Relaxed structures: amorphous SiO2/HfO2 with an oxide layer of 50% Ag and 50% La

Each slab has the added oxide between SiO2 below and HfO2 above. Learned potentials melted, quenched and relaxed it. DFT then relaxed only its middle, for up to 12 steps.

A slab (Ag4Hf24La4O104Si24), relaxed in r2SCAN:
160
Lattice="10.5 0 0 0 10.5 0 0 0 29" pbc="T T F"
O 7.79 6.24 5.287
O 4.939 6.402 5.339
O 10.41 6.859 5.277
O 6.233 4.165 5.512
O 9.533 4.225 5.617
O 0.733 9.463 5.649
O 2.525 7.428 5.662
O 2.498 0.951 5.827
Si 6.339 5.727 5.842
O 10.414 1.648 5.934
O 7.831 2.153 5.909
Si 9.263 5.832 5.87
Si 0.988 7.881 5.998
O 5.089 1.95 6.071
Si 1.001 0.464 6.275
Si 9.294 2.764 6.343
Si 6.422 2.822 6.38
Si 3.802 6.824 6.454
Si 3.625 1.691 6.739
O 2.949 3.075 7.226
O 6.349 5.993 7.449
O 4.55 7.909 7.419
O 3.467 5.588 7.487
O 9.305 6.053 7.494
O 0.857 7.606 7.6
O 1.061 4.887 7.837
O 0.977 0.293 7.881
O 7.126 8.416 7.924
O 3.947 0.714 7.972
O 9.174 3.035 7.967
O 6.599 3.22 7.967
Si 2.572 4.368 8.1
Si 0.24 6.236 8.23
Si 5.906 7.375 8.154
O 9.079 9.995 8.613
O 6.504 0.295 8.717
Si 7.905 3.385 8.944
Si 7.565 9.588 8.943
Si 4.971 0.368 9.148
Si 0.002 0.19 9.183
Ag 2.791 7.664 9.537
O 0.16 1.708 9.746
O 2.873 4.177 9.697
O 5.592 7.116 9.719
O 7.49 4.724 9.8
O 0.082 6.578 9.769
O 4.622 9.433 9.821
O 7.937 2.201 10.087
O 4.9 1.464 10.306
O 10.032 4.149 10.418
O 7.204 9.038 10.445
O 0.481 9.798 10.443
Si 5.663 8.461 10.673
Si 0.122 2.742 10.976
Si 10.19 5.664 11.065
O 2.629 0.558 11.239
Si 2.869 3.975 11.352
Si 7.426 5.103 11.401
Si 4.013 1.263 11.64
O 8.721 6.061 11.63
O 2.308 8.376 11.564
Si 1.633 9.818 11.626
Si 8.037 2.193 11.71
O 1.508 3.13 11.682
O 3.896 2.841 12.017
O 9.62 2.126 12.098
O 0.787 5.773 12.144
O 7.478 3.644 12.206
O 3.395 5.199 12.208
O 6.26 5.788 12.234
O 5.226 8.323 12.155
O 7.247 0.999 12.399
O 4.733 0.521 12.854
O 1.153 10.1 13.159
La 2.268 6.912 13.404
Si 6.157 0.803 13.63
La 5.283 4.146 13.778
La 6.407 7.642 13.912
O 6.565 9.959 14.417
O 6.055 2.139 14.481
O 4.218 7.318 14.769
O 0.731 5.484 14.871
Hf 1.356 10.161 15.141
O 3.531 4.505 15.351
O 6.241 5.776 15.361
O 1.044 8.22 15.36
O 2.945 0.769 15.619
La 1.489 3.514 15.708
O 10.483 0.867 15.856
O 8.776 6.92 16.136
Ag 7.744 9.969 16.094
Hf 0.246 6.635 16.333
Hf 4.264 6.155 16.373
O 2.45 6.467 17.144
Hf 7.289 6.024 17.155
O 8.276 4.361 17.409
O 0.668 4.828 17.45
Hf 3.419 0.683 17.563
O 5.366 4.798 17.589
O 4.853 9.846 17.569
O 1.668 9.901 17.568
O 1.637 1.973 17.696
O 5.561 7.306 17.686
O 9.04 9.699 17.66
Hf 10.421 0.705 17.873
Ag 6.857 1.148 18.326
O 4.686 2.069 18.384
O 9.126 1.994 18.688
O 0.434 7.419 18.739
Hf 1.715 5.773 18.937
O 8.037 6.901 18.859
Hf 5.029 8.626 19.09
Hf 5.091 3.808 19.196
Hf 8.845 3.888 19.183
Hf 8.726 8.61 19.308
Hf 1.761 8.87 19.325
O 3.198 7.48 19.4
Ag 1.703 2.609 19.59
O 3.35 4.7 19.737
O 6.912 9.53 19.68
O 3.411 10.093 19.712
O 6.957 4.377 19.819
O 10.491 9.981 19.772
O 0.006 4.839 19.865
O 1.693 3.453 21.443
O 5.191 3.451 21.443
O 8.691 3.452 21.444
O 1.69 8.702 21.444
O 5.192 8.702 21.446
O 8.691 8.702 21.446
O 1.693 0.727 21.639
O 5.194 0.727 21.638
O 8.691 0.726 21.643
O 1.695 5.978 21.636
O 5.191 5.977 21.639
O 8.692 5.975 21.642
Hf 3.443 4.863 21.928
Hf 6.941 4.864 21.927
Hf 10.443 4.863 21.927
Hf 3.442 10.114 21.928
Hf 6.942 10.113 21.932
Hf 10.442 10.113 21.93
Hf 1.694 2.199 23.026
Hf 5.193 2.198 23.026
Hf 8.692 2.198 23.028
Hf 1.694 7.447 23.026
Hf 5.192 7.448 23.028
Hf 8.693 7.448 23.028
O 3.442 3.491 23.399
O 6.938 3.49 23.398
O 10.443 3.489 23.397
O 3.438 8.741 23.398
O 6.942 8.74 23.404
O 10.442 8.738 23.401
O 3.444 1.051 23.452
O 6.941 1.051 23.457
O 10.443 1.05 23.453
O 3.443 6.3 23.455
O 6.941 6.301 23.452
O 10.445 6.298 23.452

A slab (Ag4Hf24La4O104Si24), relaxed in r2SCAN:
160
Lattice="10.5 0 0 0 10.5 0 0 0 29" pbc="T T F"
O 8.519 3.264 5.449
O 7.074 5.351 5.378
O 4.987 6.878 5.538
O 9.658 9.838 5.57
O 0.181 1.954 5.718
O 0.359 4.674 5.73
O 10.15 7.222 5.741
O 5.812 2.971 5.816
O 2.232 6.563 5.808
O 7.643 7.976 5.819
O 3.707 4.437 5.853
Si 7.146 3.866 6.047
Si 6.57 6.749 6.029
Si 9.993 3.36 6.141
Si 3.713 6.039 6.201
Si 9.18 8.419 6.246
Si 0.732 6.16 6.31
Si 0.029 0.477 6.369
O 3.584 1.677 6.461
Si 4.358 3.107 6.55
O 1.559 10.446 6.578
Si 2.772 0.63 7.42
O 6.54 6.491 7.617
O 7.267 3.893 7.671
O 9.779 0.637 7.814
O 9.819 3.483 7.752
O 3.912 6.239 7.805
O 0.684 6.24 7.94
O 9.44 8.628 7.865
O 3.672 9.899 8.021
O 4.418 3.445 8.121
O 2.139 1.494 8.648
Si 8.556 4.02 8.626
Si 5.299 6.483 8.629
O 8.817 5.601 8.949
Si 9.726 9.904 8.89
Si 10.337 6.06 9.299
O 5.225 7.947 9.305
Si 4.037 9.089 9.354
O 0.706 9.699 9.547
Si 5.029 3.753 9.571
O 5.603 5.278 9.636
O 6.041 2.494 9.926
O 2.754 8.293 9.893
O 8.494 3.357 10.09
O 8.756 10.226 10.141
Si 1.736 1.621 10.249
O 0.016 7.41 10.151
O 0.336 4.891 10.262
O 4.747 10.077 10.407
O 2.049 3.152 10.481
Si 1.22 8.453 10.483
O 0.225 1.345 10.82
O 2.785 5.771 10.765
Si 1.738 4.618 11.028
O 4.392 3.643 11.111
O 2.684 0.76 11.25
Si 9.445 0.529 11.416
Ag 6.489 8.242 11.372
Si 5.631 2.673 11.528
Si 8.332 3.217 11.689
Si 4.091 0.169 11.783
O 8.466 1.651 12.017
O 1.461 8.477 12.048
O 6.818 3.553 12.206
O 5.18 1.32 12.259
La 3.458 7.131 12.496
O 9.327 4.138 12.584
O 1.463 4.577 12.652
Ag 7.811 6.082 12.677
O 9.66 10.022 12.656
O 4.043 9.55 12.904
O 7.075 9.524 12.987
O 5.605 6.575 13.156
Si 0.173 4.178 13.568
Si 8.516 9.265 13.65
O 9.004 7.734 13.829
Ag 1.354 9.695 13.883
O 0.365 2.728 14.246
O 3.698 1.558 14.599
O 0.02 5.447 14.578
La 5.641 0.251 14.706
O 3.428 6.541 14.819
O 7.037 1.971 14.965
O 8.467 9.923 15.126
Hf 5.577 6.502 15.168
O 7.504 5.925 15.298
Hf 2.143 2.045 15.535
O 1.016 0.376 15.712
La 9.118 1.599 15.682
Hf 9.215 6.761 15.672
O 5.894 8.381 15.721
Hf 1.794 6.053 15.804
O 0.659 7.814 15.904
Ag 6.071 3.51 15.954
O 1.707 4.028 16.109
O 5.317 5.323 16.801
O 10.042 5.614 17.246
Hf 0.61 9.373 17.301
O 6.21 0.185 17.435
O 2.804 2.005 17.402
O 8.557 7.797 17.383
Hf 6.768 8.773 17.442
O 9.607 0.191 17.606
O 2.271 6.007 17.646
O 9.697 2.911 17.689
Hf 0.867 4.119 18.031
O 2.448 9.727 17.957
O 5.659 7.564 18.427
O 6.127 3.255 18.635
Hf 5.929 5.326 18.74
O 0.469 8.041 18.785
Hf 9.604 6.613 19.042
Hf 2.49 1.033 19.07
Hf 6.084 1.384 19.099
La 3.059 7.544 19.109
Hf 9.754 1.478 19.155
O 1.082 2.607 19.316
O 7.823 5.649 19.513
O 4.349 0.47 19.641
O 7.863 0.652 19.626
O 0.558 5.346 19.626
O 0.725 0.156 19.654
O 4.255 5.477 19.673
O 2.55 1.528 21.285
O 6.055 1.525 21.285
O 9.553 1.528 21.288
O 2.549 6.779 21.287
O 6.054 6.775 21.282
O 9.555 6.776 21.282
O 2.553 4.249 21.482
O 6.053 4.248 21.475
O 9.554 4.248 21.484
O 2.552 9.501 21.484
O 6.054 9.497 21.478
O 9.552 9.499 21.479
Hf 0.801 0.115 21.771
Hf 4.304 0.113 21.767
Hf 7.803 0.115 21.769
Hf 0.804 5.364 21.77
Hf 4.303 5.363 21.766
Hf 7.804 5.362 21.765
Hf 2.553 2.776 22.871
Hf 6.053 2.777 22.868
Hf 9.552 2.777 22.874
Hf 2.552 8.027 22.872
Hf 6.053 8.025 22.868
Hf 9.552 8.026 22.868
O 0.803 1.482 23.245
O 4.302 1.48 23.24
O 7.803 1.482 23.244
O 0.801 6.732 23.245
O 4.305 6.729 23.241
O 7.804 6.731 23.238
O 0.803 3.925 23.298
O 4.304 3.922 23.293
O 7.799 3.925 23.295
O 0.8 9.175 23.296
O 4.304 9.172 23.294
O 7.802 9.173 23.295

A slab (Ag4Hf24La4O104Si24), relaxed in r2SCAN:
160
Lattice="10.5 0 0 0 10.5 0 0 0 29" pbc="T T F"
O 1.726 0.815 5.284
O 8.563 4.352 5.338
O 8.873 7.211 5.417
O 9.904 9.843 5.405
O 4.494 1.259 5.483
O 7.326 1.817 5.608
O 9.898 2.016 5.642
O 2.766 3.223 5.665
Si 0.227 0.651 5.946
O 5.592 3.574 5.889
O 6.58 5.995 5.946
Si 2.967 1.622 5.976
Si 8.563 2.838 6.023
Si 8.208 5.837 5.993
Si 5.797 2.002 6.151
O 1.761 5.754 6.17
Si 9.53 8.482 6.233
Si 2.728 4.519 6.619
Si 5.654 4.928 6.754
O 0.451 7.987 6.787
O 4.114 5.325 6.88
Si 1.43 6.865 7.321
O 8.553 8.902 7.446
O 0.432 0.506 7.562
O 2.876 1.287 7.57
O 8.455 3.114 7.637
O 8.64 5.703 7.564
O 5.712 1.647 7.721
O 2.188 3.916 8.034
O 2.737 7.598 7.951
O 6.353 4.644 8.201
Si 7.969 4.474 8.411
Si 1.719 0.686 8.545
O 0.811 6.047 8.573
Si 8.082 9.222 8.943
O 6.681 10.021 8.864
O 1.998 9.751 9.117
Si 6.112 1.01 9.176
Si 1.34 4.676 9.266
Si 2.638 8.303 9.449
O 8.023 7.769 9.703
O 9.192 10.08 9.779
O 1.585 1.606 9.862
O 10.439 4.066 9.882
O 4.763 0.781 10.013
O 7.94 4.589 9.977
O 4.115 8.701 10.043
O 7.111 1.871 10.172
Ag 5.319 4.152 10.235
O 1.744 7.544 10.484
O 2.262 4.657 10.601
Si 9.25 4.429 10.915
Si 4.391 10.008 10.964
Si 8.411 7.354 11.213
Si 1.764 1.051 11.395
Si 9.52 10.088 11.376
O 9.253 5.957 11.544
O 3.066 0.119 11.725
O 0.481 0.13 11.757
Si 7.689 1.97 11.757
O 8.861 3.165 11.826
O 4.193 3.508 11.919
O 9.297 8.549 11.903
O 5.644 9.618 11.929
Si 2.631 3.856 11.975
O 7.025 7.183 12.026
O 8.442 0.557 12.091
O 1.792 2.454 12.22
Ag 2.149 7.565 12.505
Si 5.96 8.239 12.822
O 6.625 2.223 12.892
O 4.593 7.494 13.092
O 2.417 4.677 13.369
O 6.909 8.606 14.086
La 4.914 3.106 14.177
O 10.466 5.322 14.209
La 8.449 6.452 14.355
Si 1.525 5.471 14.531
O 6.299 5.237 14.62
O 2.043 7.017 14.629
Ag 4.019 8.305 14.997
La 7.581 0.041 15.348
O 9.51 1.088 15.355
O 2.835 1.652 15.454
Ag 0.48 8.084 15.591
O 5.613 1.41 15.686
O 1.882 4.718 15.944
La 0.635 2.308 16.047
O 8.936 8.247 16.107
O 8.339 5.204 16.264
O 4.548 4.103 16.428
Hf 6.161 5.261 16.528
O 4.649 9.501 16.679
Hf 4.047 0.975 16.809
O 4.649 6.54 17.513
Hf 3.107 4.938 17.555
O 6.919 3.652 17.715
O 2.107 6.873 17.732
O 7.505 9.928 17.774
O 2.492 10.125 17.781
O 2.595 3.012 17.944
O 7.163 6.648 17.915
Hf 3.575 8.367 17.965
O 10.287 3.754 18.11
Hf 8.663 4.791 18.148
Hf 8.628 8.227 18.084
O 0.27 1.314 18.471
O 5.094 1.325 18.681
O 9.665 6.431 18.727
O 10.387 8.784 18.927
Hf 1.206 2.969 19.334
O 4.852 4.778 19.332
O 5.018 8.494 19.345
Hf 1.201 10.31 19.291
Hf 6.024 3.066 19.381
Hf 0.976 6.887 19.382
Hf 6.372 10.249 19.35
Hf 5.904 6.575 19.456
O 1.931 5.012 19.669
O 2.323 8.417 19.845
O 7.34 1.47 19.92
O 7.453 4.896 19.906
O 7.51 8.422 19.897
O 2.31 1.386 20.007
O 1.033 3.183 21.513
O 6.283 3.183 21.519
O 1.031 6.684 21.515
O 6.28 6.685 21.52
O 1.03 10.182 21.514
O 6.279 10.184 21.52
O 3.562 3.184 21.713
O 8.81 3.184 21.717
O 3.559 6.683 21.713
O 8.808 6.686 21.717
O 3.558 10.184 21.714
O 8.808 10.184 21.717
Hf 2.447 1.434 21.997
Hf 7.697 1.435 22.005
Hf 2.449 4.932 21.998
Hf 7.698 4.934 22.003
Hf 2.446 8.433 21.998
Hf 7.695 8.435 22.007
Hf 5.033 3.182 23.104
Hf 10.285 3.183 23.101
Hf 5.031 6.682 23.104
Hf 10.284 6.684 23.101
Hf 5.03 10.183 23.104
Hf 10.284 10.183 23.101
O 1.079 1.434 23.469
O 3.886 1.434 23.527
O 6.328 1.433 23.477
O 9.138 1.435 23.53
O 1.08 4.931 23.469
O 3.887 4.933 23.528
O 6.328 4.933 23.474
O 9.14 4.936 23.529
O 1.079 8.434 23.472
O 3.886 8.433 23.526
O 6.327 8.433 23.479
O 9.139 8.436 23.53

A slab (Ag4Hf24La4O104Si24), relaxed in r2SCAN:
160
Lattice="10.5 0 0 0 10.5 0 0 0 29" pbc="T T F"
O 9.453 1.031 5.31
O 2.692 1.472 5.323
O 0.976 9.902 5.302
O 3.265 4.152 5.545
O 9.105 8.671 5.509
O 3.424 9.337 5.495
O 4.354 6.725 5.568
O 8.498 3.562 5.692
Si 9.963 10.041 5.822
O 0.69 3.065 5.941
Si 2.359 10.477 5.917
O 5.934 4.643 5.98
O 8.193 6.123 6.036
Si 9.647 2.476 6.105
Si 2.338 2.895 6.073
Si 4.397 5.188 6.183
Si 4.208 8.184 6.315
Si 7.524 4.675 6.42
Si 8.807 7.499 6.642
O 5.645 8.907 6.594
O 9.979 10.101 7.444
O 2.252 0.192 7.55
O 10.143 7.243 7.505
O 2.799 2.696 7.629
O 9.347 2.107 7.668
O 3.351 7.867 7.669
O 7.769 8.031 7.749
O 7.481 0.161 7.796
O 3.961 5.355 7.752
Si 6.704 9.219 7.779
O 7.533 4.379 8.007
Si 9.003 0.622 8.225
Si 2.952 1.328 8.494
Si 3.072 6.487 8.504
O 1.5 6.109 8.637
O 4.458 0.77 8.758
Si 0.218 7.012 8.976
O 5.939 8.943 9.138
O 6.141 2.742 9.331
Si 6.794 4.258 9.458
O 6.002 5.707 9.572
O 0.736 8.346 9.746
O 9.121 0.63 9.811
O 2.179 1.467 9.915
O 9.674 6.232 9.946
Si 5.26 1.555 9.976
O 3.626 6.534 10.046
Si 5.09 6.46 10.723
Si 6.242 9.211 10.669
O 5.826 0.296 10.869
O 4.29 2.33 11.028
O 7.453 4.139 10.959
Si 9.732 0.831 11.281
Si 2.697 2.15 11.322
O 5.318 8.02 11.307
Si 0.867 8.65 11.347
O 7.731 9.037 11.263
O 10.229 2.339 11.47
O 1.977 3.579 11.584
Si 9.582 6.246 11.578
O 0.287 10.155 11.582
O 5.469 5.584 12.044
O 2.315 8.502 12.005
O 8.058 6.342 12.1
O 10.405 7.544 12.082
O 10.28 4.917 12.179
Si 0.512 3.495 12.324
Si 7.031 5.076 12.281
O 8.556 0.654 12.412
O 2.466 1.224 12.616
Si 7.857 9.699 12.775
La 3.96 9.791 13.138
O 6.368 9.897 13.353
Ag 7.912 2.292 13.746
O 7.205 4.419 13.712
Ag 2.286 7.117 13.831
O 0.666 3.052 13.861
O 8.66 8.901 13.893
Ag 0.142 9.058 14.553
Hf 1.85 1.498 14.739
O 2.085 9.786 14.729
O 3.823 0.912 14.926
O 4.327 8.2 15.122
La 6.877 8.682 15.513
O 2.727 5.919 15.623
O 6.383 6.477 15.563
O 9.669 4.953 15.714
O 2.418 3.057 15.814
Hf 7.632 4.816 15.925
O 7.279 2.835 15.953
Hf 1.183 4.625 15.973
O 0.469 0.836 16.099
Ag 9.096 1.825 16.18
Hf 3.389 9.626 16.344
Hf 4.506 6.414 16.532
La 4.968 2.241 16.566
O 5.374 10.194 16.561
O 5.482 4.574 16.839
O 1.871 8.9 17.534
O 2.967 0.857 17.6
O 1.348 4.77 17.849
O 4.234 8.181 17.809
O 6.993 8.295 17.77
O 7.765 5.254 17.902
O 9.66 8.997 17.886
Hf 0.415 10.402 17.97
O 6.348 1.164 18.228
Hf 5.791 9.7 18.516
O 9.599 1.302 18.632
O 4.19 5.767 18.554
O 4.225 3.154 19.012
Hf 6.096 4.786 18.963
La 8.575 7.389 19.134
Hf 2.773 8.452 19.34
Hf 2.627 4.746 19.355
Hf 7.867 1.413 19.484
Hf 3.191 1.479 19.493
O 4.164 10.03 19.69
O 1.534 10.107 19.802
O 1.796 2.917 19.912
O 6.95 3.176 19.899
O 6.586 6.443 19.936
O 1.866 6.654 19.868
O 7.19 10.035 19.952
O 2.913 1.307 21.557
O 8.163 1.307 21.559
O 2.912 4.801 21.555
O 8.162 4.803 21.56
O 2.911 8.306 21.553
O 8.16 8.305 21.558
O 5.634 1.302 21.747
O 5.633 8.301 21.749
O 0.385 1.31 21.753
O 0.383 4.805 21.751
O 5.634 4.799 21.752
O 0.383 8.306 21.753
Hf 1.502 3.058 22.041
Hf 6.752 3.051 22.04
Hf 1.497 6.555 22.037
Hf 6.748 6.551 22.041
Hf 1.499 10.057 22.039
Hf 6.75 10.053 22.04
Hf 4.166 1.301 23.141
Hf 9.415 1.306 23.144
Hf 4.163 4.799 23.141
Hf 9.415 4.804 23.144
Hf 4.161 8.3 23.138
Hf 9.411 8.304 23.143
O 2.871 3.055 23.517
O 8.12 3.055 23.517
O 2.867 6.556 23.508
O 8.117 6.558 23.515
O 2.869 10.052 23.512
O 8.118 10.055 23.515
O 5.313 3.048 23.566
O 0.063 3.057 23.57
O 5.308 6.549 23.564
O 0.059 6.554 23.566
O 0.06 10.056 23.565
O 5.31 10.051 23.562

A slab (Ag4Hf24La4O104Si24), relaxed in r2SCAN:
160
Lattice="10.5 0 0 0 10.5 0 0 0 29" pbc="T T F"
O 9.097 1.572 5.247
O 8.231 4.339 5.336
O 7.171 6.848 5.337
O 8.261 9.441 5.393
O 0.413 10.182 5.636
Si 9.341 0.075 5.898
Si 8.939 3.014 6.039
O 5.529 4.785 6.008
Si 7.1 5.345 6.018
Si 7.196 8.347 6.025
O 5.653 8.899 6.043
O 3.192 10.084 5.988
O 5.599 0.946 6.221
O 10.487 3.394 6.55
O 2.897 3.779 6.46
Si 4.717 10.113 6.608
Si 1.708 10.411 6.62
O 1.726 1.472 7.059
O 7.702 2.66 7.063
Si 1.526 3.075 7.124
Si 4.393 4.19 7.066
Si 6.295 1.896 7.36
O 9.164 0.213 7.516
O 7.541 5.536 7.577
O 7.702 8.119 7.554
O 5.116 2.912 7.762
O 1.435 9.415 7.876
O 4.487 10.1 8.217
O 4.138 5.215 8.299
Si 7.386 6.855 8.521
O 6.744 0.899 8.551
O 1.603 3.578 8.657
Si 8.28 0.438 8.836
O 5.848 6.997 9.02
O 0.954 1.099 9.443
Si 4.502 6.275 9.429
Si 1.425 10.043 9.424
O 3.582 7.639 9.476
Si 4.205 9.194 9.558
O 8.761 1.764 9.67
O 8.45 6.772 9.706
O 8.054 9.727 9.874
Si 1.3 2.605 9.95
O 2.893 9.973 10.084
O 0.403 9.304 10.472
O 5.466 9.265 10.534
O 0.022 3.19 10.796
O 4.721 5.423 10.753
O 2.494 2.418 11.049
Si 6.99 9.502 11.133
Si 9.245 2.185 11.151
Ag 1.444 7.245 11.18
Si 8.436 6.804 11.344
Ag 5.676 2.063 11.622
O 9.738 0.824 11.843
O 7.58 5.489 11.798
O 7.569 8.129 11.785
O 9.877 6.685 12.018
Si 0.196 10.024 11.983
O 6.894 0.247 12.127
O 8.226 3.006 12.127
O 2.627 5.662 12.196
O 1.719 0.079 12.307
Si 4.184 5.318 12.278
Si 2.209 1.615 12.48
O 4.491 3.754 12.765
Si 7.937 4.433 12.973
O 5.009 6.308 13.235
O 10.261 9.187 13.228
O 1.043 2.311 13.303
La 0.846 4.613 13.274
O 3.525 1.558 13.428
O 9.166 4.805 13.915
O 6.674 4.405 14.003
Ag 6.496 1.102 14.143
Si 4.078 2.944 14.199
Si 5.974 5.878 14.508
O 2.859 3.86 14.744
O 7.139 6.933 14.725
La 9.419 7.414 14.715
O 1.122 6.074 15.046
La 0.71 0.483 15.129
O 5.123 2.409 15.294
Ag 7.925 3.059 15.746
O 4.928 5.558 15.693
O 10.002 2.128 15.862
O 10.194 9.164 15.898
Hf 2.636 5.382 16.141
O 3.64 0.678 17.343
O 3.469 6.91 17.265
O 1.336 4.516 17.429
La 4.973 9.19 17.36
O 0.994 0.418 17.547
O 6.309 0.64 17.469
O 3.768 3.977 17.474
O 8.977 7.293 17.471
O 6.375 3.909 17.591
O 6.24 7.25 17.625
O 8.981 0.356 17.708
O 9.2 3.977 17.711
Hf 4.973 2.202 17.8
O 0.955 7.404 17.766
Hf 10.065 2.047 17.916
Hf 5.113 5.596 17.913
Hf 10.17 9.115 17.954
Hf 10.192 5.735 18.113
Hf 2.404 0.45 19.033
O 3.431 9.133 19.034
Hf 7.514 0.39 19.128
Hf 2.401 7.396 19.143
Hf 7.569 7.419 19.137
Hf 7.663 3.912 19.19
Hf 2.444 3.956 19.163
O 3.54 2.21 19.328
O 8.685 2.151 19.411
O 0.991 2.297 19.424
O 3.588 5.671 19.418
O 8.715 9.078 19.372
O 8.755 5.713 19.515
O 6.219 9.202 19.508
O 6.171 2.186 19.555
O 6.257 5.609 19.613
O 0.982 9.251 19.585
O 0.996 5.637 19.662
O 2.114 0.431 21.247
O 2.117 3.935 21.249
O 7.366 0.439 21.254
O 7.367 3.929 21.254
O 2.116 7.433 21.253
O 7.366 7.433 21.253
O 4.838 0.435 21.443
O 10.087 0.433 21.443
O 4.839 3.933 21.447
O 10.089 3.935 21.445
O 4.84 7.433 21.448
O 10.087 7.434 21.447
Hf 0.703 2.184 21.729
Hf 5.956 2.184 21.739
Hf 0.704 5.685 21.735
Hf 5.953 5.682 21.737
Hf 0.704 9.184 21.733
Hf 5.953 9.185 21.735
Hf 3.367 0.432 22.833
Hf 8.619 0.433 22.838
Hf 3.367 3.931 22.835
Hf 8.619 3.932 22.838
Hf 3.368 7.432 22.837
Hf 8.618 7.433 22.837
O 2.073 2.184 23.203
O 7.324 2.186 23.217
O 2.073 5.684 23.21
O 7.324 5.685 23.21
O 2.073 9.187 23.208
O 7.323 9.187 23.208
O 4.514 2.181 23.262
O 9.767 2.182 23.258
O 4.514 5.682 23.261
O 9.765 5.683 23.261
O 4.514 9.183 23.259
O 9.765 9.184 23.261

A slab (Ag4Hf24La4O104Si24), relaxed in r2SCAN:
160
Lattice="10.5 0 0 0 10.5 0 0 0 29" pbc="T T F"
O 8.393 4.509 5.114
O 8.244 7.063 5.104
O 7.973 9.884 5.188
O 0.347 5.81 5.325
O 7.394 2.097 5.456
O 5.726 4.216 5.589
O 3.001 4.612 5.618
Si 9.213 5.822 5.64
O 9.852 1.128 5.792
Si 7.237 3.66 5.892
Si 8.273 8.459 5.945
Si 8.248 0.815 5.964
O 0.649 3.451 6.035
Si 1.443 4.853 6.128
O 4.195 2.248 6.225
Si 4.308 3.884 6.312
O 9.821 8.393 6.382
Si 0.405 1.994 6.672
O 1.873 1.411 6.923
O 1.326 9.439 7.192
Si 3.43 1.327 7.312
O 9.158 5.789 7.267
O 7.431 8.527 7.36
O 3.8 10.243 7.417
O 7.784 0.582 7.518
O 7.485 3.846 7.505
O 1.698 5.361 7.659
Si 0.031 8.687 7.785
O 4.382 4.26 7.916
O 3.086 7.684 7.979
Si 2.68 9.255 8.04
O 10.147 2.132 8.068
Si 8.338 4.94 8.363
Si 7.905 9.722 8.399
Si 1.965 6.646 8.598
O 0.535 7.417 8.655
O 9.495 9.501 8.729
O 3.798 1.893 8.784
O 7.332 5.875 9.22
Si 4.432 3.324 9.271
O 9.26 4.14 9.41
Si 9.858 2.622 9.567
O 2.527 9.755 9.563
O 6.97 9.51 9.684
O 5.955 3.061 9.854
O 2.286 6.364 10.148
O 8.974 1.524 10.351
O 0.703 2.961 10.428
O 3.648 3.997 10.528
Si 6.94 5.912 10.79
O 5.381 5.803 11.149
Si 2.182 9.938 11.113
Si 7.257 8.945 11.171
O 7.591 7.339 11.29
O 1.28 0.687 11.411
Si 6.557 3.155 11.368
O 7.55 4.505 11.452
O 1.335 8.59 11.487
Si 2.077 7.11 11.58
O 8.478 9.856 11.722
Si 0.945 2.206 11.857
Si 4.375 4.667 11.872
Si 8.648 1.037 12.009
O 7.159 1.792 11.963
Ag 9.778 5.023 11.998
O 3.586 7.55 12.044
O 5.891 9.154 12.026
O 3.508 10.101 12.042
O 5.349 3.45 12.395
O 1.091 6.286 12.518
O 9.96 1.959 12.552
Si 4.372 8.833 12.606
O 1.87 2.91 12.898
Ag 9.873 8.016 12.931
O 3.629 5.22 13.143
O 8.39 0.699 13.729
La 6.197 0.396 14.211
O 4.601 8.887 14.184
O 9.7 4.555 14.32
La 1.654 4.795 14.354
O 6.676 5.892 14.751
O 9.124 7.422 14.87
La 9.593 2.258 15.09
Hf 8.384 5.546 15.505
La 4.821 6.76 15.602
Ag 3.493 1.968 15.764
O 1.34 2.805 15.766
O 7.101 9.589 15.832
O 7.799 3.519 16.012
O 2.506 6.277 16.015
O 5.602 1.435 16.229
Hf 9.036 8.642 16.418
O 9.634 0.231 16.619
O 0.342 7.991 17.119
O 5.137 4.71 17.224
O 10.473 4.849 17.238
O 8.205 6.827 17.256
Hf 6.409 3.122 17.43
Ag 1.647 9.688 17.365
O 2.324 1.257 17.639
O 5.496 8.1 17.574
Hf 6.226 10.242 17.573
Hf 1.385 6.354 17.72
Hf 1.296 2.957 17.806
O 2.486 4.475 18.134
O 4.362 10.326 18.185
O 7.246 1.358 18.286
O 8.094 9.284 18.252
O 9.861 2.605 18.407
Hf 9.182 0.656 18.494
O 7.51 4.364 18.607
Hf 7.102 7.498 18.849
O 2.993 6.831 18.945
Hf 9.381 4.552 19.027
Hf 4.243 4.797 19.034
O 4.843 2.771 19.09
Hf 4.159 8.469 19.295
O 0.099 10.144 19.303
Hf 3.277 1.107 19.442
O 0.348 5.941 19.549
O 5.533 6.352 19.56
O 1.744 2.411 19.825
O 6.09 9.202 19.836
O 2.74 9.73 19.933
O 7.837 6.907 20.599
O 9.563 3.9 20.949
O 10.104 8.011 20.981
O 4.426 4.393 21.158
Hf 0.352 9.923 21.232
O 4.444 1.014 21.318
O 7.057 1.012 21.267
O 9.764 1.116 21.295
O 6.955 4.459 21.276
O 4.494 7.863 21.282
O 1.672 4.486 21.501
Hf 1.003 6.482 21.483
Hf 5.934 2.74 21.653
Hf 6.04 6.273 21.683
O 1.744 0.827 21.825
Hf 0.602 2.684 21.76
O 1.766 8.431 22.031
Hf 5.841 9.953 21.996
Hf 8.615 7.695 22.355
O 6.64 8.221 22.485
Hf 8.526 4.387 22.679
O 9.919 6.119 22.691
Hf 8.394 1.073 22.832
Hf 3.22 4.489 22.803
O 9.354 9.594 22.794
Hf 3.46 7.836 22.94
Hf 3.32 1.209 22.964
O 4.567 2.81 23.194
O 7.288 2.825 23.162
O 4.645 6.101 23.203
O 7.489 6.061 23.181
O 2.191 6.244 23.244
O 9.763 2.743 23.313
O 2.089 2.819 23.366
O 4.021 9.79 23.389
O 6.778 0.13 23.571
